Relaxed structures from a DFT study of interstitial Cu in SiGe (F-43m)

They can include metastable forms and reference structures, such as a clean host or a free molecule. Learned potentials proposed many of the starting structures, and made any amorphous part.

A periodic cell (CuGe128Si128, charge +1), relaxed in HSE06:
257
Lattice="-11.1025 11.1025 11.1025 11.1025 -11.1025 11.1025 11.1025 11.1025 -11.1025" pbc="T T T"
Si 9.724 9.702 -9.702
Ge 8.333 8.32 -8.32
Si 9.721 6.933 -6.932
Si 6.951 9.702 -6.929
Ge 13.875 5.557 -5.557
Ge 8.325 5.55 -5.549
Ge 5.55 8.326 -5.544
Ge 11.104 8.328 -5.549
Ge 8.328 11.103 -5.544
Ge 5.551 13.879 -5.544
Si 4.165 4.161 -4.161
Si 9.713 4.162 -4.162
Si 15.273 4.175 -4.175
Si 6.94 6.937 -4.16
Si 12.491 6.941 -4.162
Si 4.163 9.715 -4.159
Si 9.716 9.713 -4.16
Si 6.938 12.49 -4.159
Si 4.161 15.268 -4.16
Ge 2.777 2.774 -2.774
Ge 8.324 2.776 -2.775
Ge 13.841 2.812 -2.811
Ge 5.55 5.551 -2.774
Ge 11.096 5.557 -2.778
Ge 2.775 8.327 -2.773
Ge 8.325 8.328 -2.774
Ge 5.551 11.103 -2.772
Ge 2.776 13.877 -2.774
Si 4.164 1.388 -1.387
Si 9.71 1.387 -1.387
Si 15.228 1.425 -1.425
Si 1.391 4.165 -1.389
Si 6.938 4.163 -1.387
Si 12.478 4.175 -1.38
Si 4.164 6.939 -1.387
Si 9.712 6.941 -1.386
Si 1.387 9.715 -1.387
Si 6.938 9.715 -1.386
Si 4.163 12.49 -1.386
Si 1.39 15.264 -1.386
Ge 2.778 0 0
Ge 8.323 0 0
Ge 13.845 0 0
Cu 16.653 0 0.001
Ge 19.462 0 0
Ge 0.006 2.777 0.001
Ge 5.551 2.776 0
Ge 11.095 2.777 0
Ge 16.653 2.808 0
Ge 2.776 5.552 0.001
Ge 8.325 5.552 0
Ge 13.876 5.558 0
Ge 0 8.328 0.001
Ge 5.551 8.327 0
Ge 11.101 8.328 0
Ge 2.775 11.102 0
Ge 8.326 11.102 0
Ge 0 13.877 0
Ge 5.551 13.878 0
Ge 2.776 16.653 0
Ge 0.006 19.428 0
Si 4.164 -1.388 1.388
Si 9.71 -1.387 1.388
Si 15.228 -1.425 1.426
Si 1.392 1.387 1.388
Si 6.937 1.388 1.388
Si 12.48 1.4 1.401
Si 18.079 1.425 1.426
Si -1.377 4.175 1.381
Si 4.163 4.163 1.387
Si 9.711 4.165 1.39
Si 15.253 4.173 1.401
Si 1.39 6.941 1.386
Si 6.938 6.939 1.388
Si 12.488 6.942 1.39
Si -1.389 9.715 1.387
Si 4.163 9.715 1.387
Si 9.714 9.716 1.388
Si 1.387 12.49 1.388
Si 6.938 12.49 1.387
Si -1.387 15.263 1.39
Si 4.164 15.266 1.388
Si 1.391 18.04 1.39
Ge 2.777 -2.775 2.775
Ge 8.324 -2.776 2.776
Ge 13.841 -2.812 2.812
Ge 0.006 0.001 2.777
Ge 5.551 0 2.776
Ge 11.095 -0.001 2.777
Ge 16.653 0 2.809
Ge -2.74 2.812 2.812
Ge 2.777 2.776 2.776
Ge 8.325 2.774 2.775
Ge 13.871 2.783 2.783
Ge 0.005 5.557 2.779
Ge 5.551 5.551 2.775
Ge 11.1 5.553 2.775
Ge -2.776 8.329 2.776
Ge 2.776 8.328 2.774
Ge 8.326 8.327 2.774
Ge -0.001 11.103 2.775
Ge 5.551 11.102 2.773
Ge 2.775 13.878 2.774
Ge 8.325 13.877 2.774
Ge 0.001 16.652 2.775
Si 4.165 -4.161 4.161
Si 9.713 -4.162 4.163
Si 15.273 -4.175 4.176
Si 1.391 -1.39 4.166
Si 6.938 -1.387 4.164
Si 12.478 -1.381 4.176
Si -1.377 1.381 4.176
Si 4.163 1.387 4.164
Si 9.711 1.39 4.166
Si 15.253 1.4 4.173
Si -4.171 4.175 4.176
Si 1.389 4.162 4.163
Si 6.937 4.161 4.161
Si 12.483 4.17 4.17
Si -1.389 6.941 4.163
Si 4.161 6.937 4.16
Si 9.713 6.94 4.162
Si -4.165 9.715 4.164
Si 1.385 9.713 4.16
Si 6.938 9.715 4.159
Si -1.391 12.488 4.161
Si 4.163 12.49 4.159
Si -4.162 15.263 4.166
Si 1.388 15.265 4.162
Ge 8.329 5.545 5.546
Ge 5.551 8.326 5.545
Ge 11.108 8.324 5.546
Ge 2.774 11.103 5.545
Ge 8.327 11.102 5.545
Ge -0.007 13.881 5.546
Ge 5.55 13.879 5.545
Ge 13.875 -5.557 5.558
Ge 8.325 -5.55 5.55
Ge 5.55 -2.774 5.551
Ge 11.096 -2.778 5.558
Ge 2.776 0 5.552
Ge 8.325 0 5.552
Ge 13.876 -0.001 5.558
Ge 0.005 2.778 5.558
Ge 5.551 2.774 5.551
Ge 11.1 2.774 5.553
Ge 2.776 5.55 5.55
Ge -2.773 5.557 5.558
Ge 13.879 5.553 5.553
Ge -5.552 8.328 5.552
Ge -0.002 8.328 5.55
Ge -2.778 11.103 5.551
Ge -5.552 13.877 5.552
Si 9.721 -6.933 6.933
Si 6.94 -4.16 6.938
Si 12.491 -4.162 6.941
Si 4.164 -1.387 6.94
Si 9.712 -1.386 6.942
Si 1.39 1.386 6.942
Si 6.938 1.387 6.94
Si 12.488 1.39 6.943
Si -1.389 4.162 6.941
Si 4.161 4.16 6.938
Si 9.713 4.162 6.941
Si -4.166 6.942 6.942
Si 1.381 6.933 6.933
Si 6.931 6.927 6.928
Si 12.491 6.94 6.941
Si -6.939 9.716 6.94
Si -1.392 9.713 6.938
Si 4.15 9.702 6.93
Si 9.726 9.722 6.928
Si -4.164 12.49 6.94
Si 1.375 12.483 6.928
Si 6.951 12.503 6.93
Ge 8.333 -8.32 8.32
Ge 5.55 -5.545 8.326
Ge 11.104 -5.55 8.328
Ge 2.775 -2.774 8.327
Ge 8.325 -2.774 8.328
Ge 0 0 8.329
Ge 5.551 0 8.327
Ge 11.101 0 8.329
Ge -2.776 2.776 8.329
Ge 2.776 2.774 8.328
Ge 8.326 2.773 8.327
Ge -0.002 5.55 8.328
Ge 5.551 5.544 8.326
Ge 11.108 5.545 8.324
Ge -5.552 5.552 8.329
Ge -8.325 8.327 8.327
Ge -2.778 8.328 8.328
Ge 2.768 8.32 8.32
Ge 8.362 8.291 8.291
Ge -5.552 11.103 8.327
Ge -0.007 11.103 8.326
Ge 5.551 11.102 8.295
Si 9.724 -9.702 9.703
Si 6.951 -6.93 9.703
Si 4.163 -4.159 9.716
Si 9.716 -4.16 9.713
Si 1.387 -1.388 9.716
Si 6.938 -1.386 9.715
Si -1.389 1.387 9.715
Si 4.163 1.386 9.715
Si 9.714 1.387 9.716
Si -4.165 4.163 9.715
Si 1.385 4.16 9.713
Si 6.938 4.159 9.716
Si -6.939 6.939 9.716
Si -1.392 6.937 9.713
Si 4.15 6.93 9.703
Si 9.726 6.927 9.722
Si -9.711 9.715 9.716
Si -4.166 9.715 9.715
Si 1.378 9.702 9.703
Si 6.976 9.677 9.678
Ge 8.327 -5.544 11.104
Ge 5.551 -2.772 11.103
Ge 2.775 0 11.103
Ge 8.326 0 11.103
Ge -0.001 2.774 11.103
Ge 5.551 2.772 11.103
Ge 2.774 5.544 11.104
Ge 8.327 5.544 11.102
Ge -2.778 5.551 11.103
Ge -5.552 8.327 11.103
Ge -0.007 8.326 11.104
Ge 5.551 8.294 11.103
Si 6.938 -4.159 12.49
Si 4.163 -1.386 12.491
Si 1.387 1.387 12.49
Si 6.938 1.386 12.491
Si -1.391 4.161 12.489
Si 4.163 4.159 12.49
Si -4.164 6.939 12.49
Si 1.375 6.927 12.484
Si 6.951 6.93 12.503
Ge 5.551 -5.544 13.88
Ge 2.776 -2.774 13.877
Ge 0 0 13.877
Ge 5.551 0 13.879
Ge 2.775 2.773 13.879
Ge 8.325 2.774 13.877
Ge -0.007 5.545 13.881
Ge 5.55 5.544 13.88
Ge -5.552 5.552 13.877
Si 4.161 -4.16 15.268
Si 1.39 -1.386 15.264
Si -1.387 1.39 15.263
Si 4.164 1.387 15.266
Si -4.162 4.165 15.263
Si 1.388 4.162 15.265
Ge 2.776 0 16.654
Ge 0.001 2.774 16.653
Si 1.391 1.39 18.04
Ge 0.006 -0.001 19.429

A periodic cell (CuGe128Si128, net moment 1 μB), relaxed in HSE06:
257
Lattice="-11.1025 11.1025 11.1025 11.1025 -11.1025 11.1025 11.1025 11.1025 -11.1025" pbc="T T T"
Si 9.716 9.716 -9.713
Si 9.71 6.943 -6.939
Si 6.937 9.716 -6.939
Ge 8.324 5.553 -5.552
Ge 13.874 5.556 -5.553
Ge 5.551 8.328 -5.551
Ge 11.1 8.329 -5.552
Ge 8.325 11.103 -5.551
Ge 5.551 13.877 -5.551
Si 4.163 4.163 -4.164
Si 9.712 4.166 -4.164
Si 15.258 4.176 -4.156
Si 6.938 6.94 -4.164
Si 12.487 6.941 -4.164
Si 4.164 9.716 -4.163
Si 9.713 9.716 -4.164
Si 6.937 12.49 -4.163
Si 4.163 15.266 -4.164
Ge 2.776 2.776 -2.775
Ge 13.876 2.777 -2.774
Ge 5.551 5.55 -2.777
Ge 11.102 5.551 -2.777
Ge 2.777 8.33 -2.775
Ge 8.326 8.327 -2.777
Ge 5.551 11.103 -2.776
Ge 2.775 13.879 -2.777
Ge 8.324 13.876 -2.775
Si 4.163 1.387 -1.388
Si 9.712 1.387 -1.386
Si 15.258 1.395 -1.375
Si 1.389 4.164 -1.387
Si 6.939 4.159 -1.392
Si 12.488 4.165 -1.386
Si 4.164 6.937 -1.39
Si 9.715 6.938 -1.39
Si 6.938 9.715 -1.389
Si 4.163 12.491 -1.389
Ge 2.777 0.001 0.001
Ge 8.324 -0.001 0.001
Ge 13.874 -0.002 0.004
Ge 19.432 0.002 0.004
Ge 0.006 2.778 0.007
Ge 5.551 2.774 -0.001
Ge 11.102 2.774 0
Ge 16.655 2.779 0.004
Ge 8.329 5.545 -0.007
Ge 2.777 5.552 0
Ge 13.879 5.551 0
Ge -0.001 8.329 0
Ge 5.552 8.323 -0.004
Ge 11.108 8.325 -0.007
Ge 2.771 11.104 -0.004
Ge 8.33 11.101 -0.004
Ge 5.549 13.882 -0.004
Ge 2.773 16.661 -0.007
Ge -0.001 19.431 0
Si 4.163 -1.387 1.388
Si 9.71 -1.388 1.392
Si 15.265 -1.388 1.389
Si 1.391 1.388 1.392
Si 6.938 1.387 1.388
Si 12.487 1.387 1.39
Si 18.041 1.388 1.389
Si -1.388 4.164 1.39
Si 4.164 4.162 1.386
Si 9.715 4.162 1.387
Si 15.266 4.166 1.39
Si 1.386 6.938 1.387
Si 6.937 6.927 1.376
Si 12.492 6.938 1.387
Si 4.155 9.708 1.375
Si 9.726 9.716 1.376
Si 1.375 12.49 1.376
Si 6.946 12.498 1.375
Si 4.164 15.278 1.376
Si 1.386 18.044 1.387
Ge 8.357 8.296 2.745
Ge 5.55 11.103 2.744
Ge 2.744 13.909 2.745
Ge 2.775 -2.775 2.775
Ge 8.324 -2.776 2.778
Ge 13.877 -2.776 2.777
Ge 19.426 -2.773 2.775
Ge 0.001 0.001 2.777
Ge 5.551 0 2.777
Ge 11.1 -0.001 2.778
Ge 16.653 0 2.776
Ge -2.776 2.776 2.777
Ge 2.777 2.776 2.778
Ge 8.326 2.775 2.775
Ge 13.88 2.773 2.775
Ge 5.552 5.547 2.772
Ge 11.108 5.545 2.773
Ge -0.001 5.552 2.778
Ge -2.776 8.329 2.778
Ge 2.773 8.325 2.774
Ge -0.005 11.104 2.772
Ge -2.777 13.879 2.775
Ge -0.007 16.661 2.773
Si 6.965 9.688 4.136
Si 4.136 12.518 4.136
Si 4.163 -4.162 4.163
Si 9.716 -4.161 4.164
Si 15.266 -4.163 4.164
Si 1.388 -1.387 4.164
Si 6.937 -1.388 4.164
Si 12.49 -1.387 4.164
Si -1.389 1.387 4.164
Si 4.164 1.388 4.164
Si 9.713 1.387 4.164
Si 15.266 1.387 4.163
Si -4.165 4.163 4.164
Si 1.385 4.162 4.164
Si 6.938 4.163 4.163
Si 12.494 4.159 4.163
Si -1.391 6.937 4.164
Si 4.156 6.927 4.156
Si 9.726 6.927 4.164
Si -4.164 9.716 4.164
Si 1.375 9.708 4.156
Si -1.39 12.491 4.163
Si -4.165 15.266 4.164
Si 1.375 15.278 4.164
Ge 8.33 5.547 5.55
Ge 11.106 8.323 5.55
Ge -0.005 13.882 5.55
Ge 8.33 -5.547 5.553
Ge 13.879 -5.55 5.552
Ge 5.551 -2.775 5.551
Ge 11.103 -2.774 5.552
Ge 2.776 0 5.551
Ge 8.325 0 5.551
Ge 13.878 0 5.551
Ge -0.002 2.774 5.552
Ge 5.551 2.775 5.551
Ge 11.103 2.774 5.551
Ge -2.778 5.55 5.552
Ge 2.771 5.547 5.553
Ge 13.879 5.55 5.551
Ge -5.552 8.328 5.551
Ge -0.005 8.323 5.553
Ge 5.55 8.296 5.551
Ge -2.777 11.103 5.551
Ge 2.744 11.103 5.551
Cu 5.551 11.103 5.551
Ge 8.357 11.103 5.551
Ge -5.552 13.877 5.551
Ge 5.551 13.91 5.551
Si 9.726 -6.927 6.938
Si 6.938 -4.162 6.939
Si 12.494 -4.159 6.94
Si 4.164 -1.388 6.938
Si 9.713 -1.387 6.938
Si 1.388 1.387 6.938
Si 6.937 1.388 6.938
Si 12.49 1.387 6.939
Si -1.393 4.159 6.94
Si 4.163 4.163 6.939
Si 9.716 4.162 6.938
Si -4.165 6.94 6.938
Si 1.375 6.927 6.938
Si 6.945 6.927 6.946
Si 12.492 6.937 6.938
Si -6.94 9.716 6.938
Si -1.39 9.715 6.939
Si 9.726 9.708 6.946
Si -4.164 12.49 6.938
Si 1.375 12.498 6.946
Si 4.136 9.688 6.966
Si 6.965 12.518 6.966
Ge 5.552 -5.547 8.331
Ge 11.108 -5.544 8.329
Ge 2.777 -2.776 8.325
Ge 8.326 -2.775 8.327
Ge 0.001 -0.001 8.325
Ge 5.551 0 8.326
Ge 11.1 0.001 8.325
Ge 2.775 2.775 8.327
Ge 8.324 2.776 8.325
Ge -0.007 5.545 8.329
Ge 5.549 5.547 8.331
Ge -5.553 5.553 8.325
Ge 11.102 5.552 8.325
Ge -2.777 8.327 8.327
Ge 8.328 8.326 8.329
Ge -5.552 11.103 8.326
Ge -0.005 11.101 8.331
Ge -2.776 13.876 8.325
Ge 8.357 -8.296 8.358
Ge 2.744 8.296 8.358
Ge 5.551 11.103 8.358
Si 9.726 -9.715 9.727
Si 6.937 -6.927 9.727
Si 4.164 -4.161 9.717
Si 9.715 -4.161 9.716
Si 1.391 -1.388 9.711
Si 6.938 -1.387 9.714
Si 12.487 -1.387 9.713
Si -1.386 1.387 9.713
Si 4.163 1.387 9.714
Si 9.71 1.388 9.711
Si -4.165 4.166 9.713
Si 1.386 4.162 9.716
Si 6.937 4.162 9.717
Si 12.489 4.164 9.713
Si -6.94 6.943 9.711
Si -1.391 6.938 9.716
Si 4.164 6.927 9.727
Si 9.715 6.938 9.716
Si -9.713 9.716 9.717
Si -4.165 9.716 9.714
Si 1.375 9.716 9.727
Si 6.945 9.708 9.727
Ge 8.328 -5.544 11.109
Ge 5.551 -2.774 11.104
Ge 2.777 -0.001 11.101
Ge 8.324 0.001 11.101
Ge -0.001 2.774 11.103
Ge 5.55 2.774 11.104
Ge 11.095 2.778 11.096
Ge 2.773 5.545 11.109
Ge -2.778 5.551 11.103
Ge 8.324 5.552 11.102
Ge -5.553 8.329 11.101
Ge -0.007 8.325 11.109
Ge 5.549 8.323 11.107
Si 6.939 -4.159 12.495
Si 4.163 -1.387 12.491
Si 9.712 -1.387 12.488
Si 1.389 1.387 12.488
Si 6.938 1.387 12.491
Si -1.387 4.165 12.489
Si 4.162 4.159 12.495
Si 9.712 4.164 12.49
Si -4.165 6.941 12.488
Si 1.386 6.938 12.492
Si 6.937 6.937 12.492
Ge 5.551 -5.55 13.88
Ge 2.776 -2.776 13.878
Ge 0.004 -0.002 13.875
Ge 5.551 0 13.879
Ge -2.775 2.777 13.877
Ge 2.774 2.773 13.881
Ge -5.554 5.556 13.875
Ge -0.001 5.551 13.88
Ge 5.55 5.55 13.88
Si 4.163 -4.163 15.267
Si 1.388 -1.388 15.266
Si -1.376 1.395 15.259
Si 4.163 1.387 15.267
Si -4.157 4.176 15.259
Si 1.389 4.166 15.267
Ge 2.775 0 16.654
Ge 0.004 2.779 16.656
Si 1.388 1.388 18.042
Ge 2.774 -2.773 19.427
Ge 0.004 0.002 19.433

A periodic cell (CuGe128Si128, charge +1), relaxed in DD-r2SCAN (7.7% exact exchange):
257
Lattice="-11.077 11.077 11.077 11.077 -11.077 11.077 11.077 11.077 -11.077" pbc="T T T"
Si 9.701 9.68 -9.679
Ge 8.314 8.301 -8.3
Si 9.698 6.917 -6.916
Si 6.935 9.68 -6.914
Ge 8.306 5.537 -5.537
Ge 13.843 5.544 -5.544
Ge 5.537 8.307 -5.532
Ge 11.078 8.309 -5.537
Ge 8.308 11.078 -5.532
Ge 5.539 13.848 -5.532
Si 4.155 4.152 -4.152
Si 9.69 4.153 -4.152
Si 15.237 4.165 -4.164
Si 6.924 6.922 -4.15
Si 12.462 6.925 -4.152
Si 9.694 9.691 -4.15
Si 4.151 15.233 -4.15
Si 4.154 9.693 -4.149
Si 6.922 12.461 -4.149
Ge 2.77 2.769 -2.768
Ge 8.305 2.769 -2.769
Ge 13.813 2.802 -2.802
Ge 5.538 5.538 -2.768
Ge 11.071 5.544 -2.772
Ge 2.769 8.308 -2.767
Ge 8.306 8.309 -2.767
Ge 5.538 11.077 -2.766
Ge 2.769 13.846 -2.767
Si 4.155 1.385 -1.384
Si 9.687 1.384 -1.384
Si 15.197 1.418 -1.418
Si 1.387 4.156 -1.386
Si 6.922 4.154 -1.384
Si 12.45 4.165 -1.378
Si 4.154 6.923 -1.384
Si 9.69 6.925 -1.382
Si 1.384 9.693 -1.384
Si 6.923 9.693 -1.383
Si 4.153 12.462 -1.383
Si 1.386 15.229 -1.382
Ge 2.772 0 0
Ge 8.304 0 0
Ge 13.814 0 0
Cu 16.615 0 0
Ge 19.416 0 0
Ge 0.006 2.771 0.001
Ge 5.538 2.77 0
Ge 11.07 2.771 -0.001
Ge 16.615 2.801 0
Ge 2.77 5.539 0
Ge 8.306 5.539 0
Ge 13.845 5.545 -0.001
Ge 0 8.309 0
Ge 5.538 8.308 0
Ge 11.076 8.309 0
Ge 2.768 11.077 0
Ge 8.307 11.077 0
Ge 0 13.845 0
Ge 5.538 13.847 0
Ge 2.77 16.615 0
Ge 0.006 19.384 0
Si 4.155 -1.384 1.385
Si 9.687 -1.384 1.384
Si 15.197 -1.418 1.419
Si 1.388 1.384 1.384
Si 6.921 1.385 1.385
Si 12.452 1.397 1.397
Si 18.033 1.418 1.419
Si -1.375 4.165 1.378
Si 4.154 4.154 1.384
Si 9.688 4.156 1.387
Si 15.218 4.163 1.397
Si 1.386 6.925 1.383
Si 6.922 6.923 1.384
Si 12.459 6.927 1.387
Si -1.385 9.693 1.384
Si 4.153 9.693 1.383
Si 9.692 9.693 1.385
Si 1.384 12.461 1.384
Si 6.923 12.462 1.383
Si -1.383 15.228 1.387
Si 4.154 15.231 1.385
Si 1.387 17.999 1.387
Ge 2.77 -2.768 2.769
Ge 8.305 -2.769 2.77
Ge 13.813 -2.802 2.802
Ge 0.006 0.001 2.771
Ge 5.538 0 2.77
Ge 11.07 0 2.771
Ge 16.615 0 2.801
Ge -2.737 2.802 2.802
Ge 2.771 2.77 2.77
Ge 8.305 2.769 2.769
Ge 13.838 2.777 2.777
Ge 0.005 5.544 2.772
Ge 5.538 5.538 2.768
Ge 11.075 5.54 2.768
Ge -2.77 8.31 2.769
Ge 2.769 8.309 2.768
Ge 8.307 8.308 2.767
Ge -0.001 11.077 2.768
Ge 5.538 11.077 2.766
Ge 2.769 13.846 2.767
Ge 0.001 16.614 2.768
Si 6.922 9.693 4.15
Si 4.154 12.461 4.15
Si 4.155 -4.152 4.152
Si 9.69 -4.152 4.153
Si 15.237 -4.164 4.165
Si 1.387 -1.386 4.156
Si 6.922 -1.384 4.154
Si 12.45 -1.378 4.165
Si -1.375 1.378 4.165
Si 4.153 1.384 4.154
Si 9.688 1.387 4.156
Si 15.218 1.398 4.163
Si -4.161 4.165 4.165
Si 1.385 4.153 4.153
Si 6.921 4.152 4.152
Si 12.454 4.161 4.161
Si -1.387 6.925 4.153
Si 4.151 6.921 4.151
Si 9.691 6.925 4.153
Si -4.155 9.693 4.154
Si 1.382 9.691 4.151
Si -1.387 12.46 4.152
Si -4.153 15.228 4.156
Si 1.385 15.23 4.153
Ge 8.306 -5.537 5.537
Ge 13.843 -5.544 5.544
Ge 5.538 -2.768 5.538
Ge 11.071 -2.772 5.544
Ge 2.77 0 5.539
Ge 8.306 0 5.539
Ge 13.845 -0.001 5.545
Ge 0.005 2.772 5.544
Ge 5.538 2.768 5.538
Ge 11.075 2.768 5.54
Ge -2.767 5.544 5.544
Ge 2.77 5.537 5.537
Ge 8.31 5.533 5.533
Ge 13.847 5.54 5.54
Ge -5.539 8.309 5.539
Ge -0.002 8.309 5.537
Ge 5.539 8.307 5.532
Ge 11.082 8.305 5.533
Ge -2.771 11.077 5.538
Ge 2.767 11.078 5.532
Ge 8.308 11.076 5.532
Ge -5.539 13.845 5.539
Ge -0.006 13.849 5.533
Ge 5.537 13.847 5.532
Si 9.698 -6.916 6.917
Si 6.924 -4.15 6.922
Si 12.462 -4.152 6.925
Si 4.154 -1.384 6.924
Si 9.69 -1.382 6.925
Si 1.386 1.383 6.925
Si 6.922 1.385 6.923
Si 12.459 1.387 6.927
Si -1.387 4.153 6.925
Si 4.151 4.151 6.922
Si 9.691 4.153 6.925
Si -4.157 6.925 6.925
Si 1.377 6.917 6.917
Si 6.916 6.913 6.913
Si 12.462 6.925 6.925
Si -6.924 9.693 6.923
Si -1.389 9.691 6.921
Si 4.141 9.68 6.914
Si 9.702 9.699 6.913
Si -4.155 12.461 6.923
Si 1.373 12.455 6.913
Si 6.935 12.474 6.914
Ge 8.314 -8.3 8.301
Ge 5.537 -5.532 8.307
Ge 11.078 -5.537 8.309
Ge 2.769 -2.767 8.308
Ge 8.306 -2.767 8.309
Ge 0 0 8.309
Ge 5.538 0 8.308
Ge 11.076 0 8.309
Ge -2.77 2.77 8.31
Ge 2.769 2.768 8.309
Ge 8.307 2.768 8.308
Ge -5.539 5.539 8.309
Ge -0.002 5.537 8.309
Ge 5.539 5.532 8.307
Ge 11.082 5.533 8.305
Ge -8.306 8.308 8.308
Ge -2.772 8.309 8.309
Ge 2.761 8.301 8.301
Ge 8.34 8.275 8.275
Ge -5.539 11.077 8.308
Ge -0.007 11.078 8.307
Ge 5.538 11.077 8.276
Si 9.701 -9.68 9.68
Si 6.935 -6.914 9.68
Si 9.694 -4.15 9.691
Si 4.154 -4.149 9.693
Si 1.384 -1.384 9.693
Si 6.923 -1.383 9.693
Si -1.385 1.384 9.693
Si 4.153 1.383 9.693
Si 9.692 1.385 9.693
Si 6.922 4.15 9.693
Si -4.155 4.154 9.693
Si 1.382 4.151 9.691
Si -6.924 6.924 9.693
Si -1.389 6.922 9.691
Si 4.141 6.914 9.68
Si 9.702 6.913 9.699
Si -9.689 9.693 9.693
Si -4.156 9.693 9.693
Si 1.375 9.68 9.68
Si 6.956 9.659 9.659
Ge 8.308 -5.532 11.078
Ge 5.538 -2.766 11.077
Ge 2.768 0 11.077
Ge 8.307 0 11.077
Ge -0.001 2.768 11.078
Ge 5.538 2.766 11.077
Ge -2.771 5.538 11.078
Ge 2.767 5.532 11.078
Ge 8.308 5.532 11.077
Ge -5.539 8.308 11.077
Ge -0.007 8.307 11.078
Ge 5.538 8.276 11.077
Si 6.922 -4.149 12.461
Si 4.153 -1.383 12.462
Si 1.384 1.385 12.461
Si 6.923 1.383 12.462
Si 4.154 4.15 12.461
Si -1.387 4.152 12.46
Si -4.155 6.924 12.461
Si 1.373 6.913 12.455
Si 6.935 6.914 12.475
Ge 5.539 -5.532 13.848
Ge 2.77 -2.767 13.846
Ge 0 0 13.845
Ge 5.538 0 13.847
Ge -2.771 2.769 13.845
Ge 2.769 2.768 13.846
Ge 8.306 2.768 13.846
Ge -5.539 5.539 13.845
Ge -0.006 5.533 13.849
Ge 5.537 5.532 13.848
Si 4.151 -4.15 15.233
Si 1.386 -1.383 15.229
Si -1.383 1.387 15.228
Si 4.154 1.385 15.231
Si -4.153 4.156 15.228
Si 1.385 4.153 15.23
Ge 2.77 0 16.615
Ge 0.001 2.768 16.614
Si 1.387 1.387 17.999
Ge 0.006 -0.001 19.384
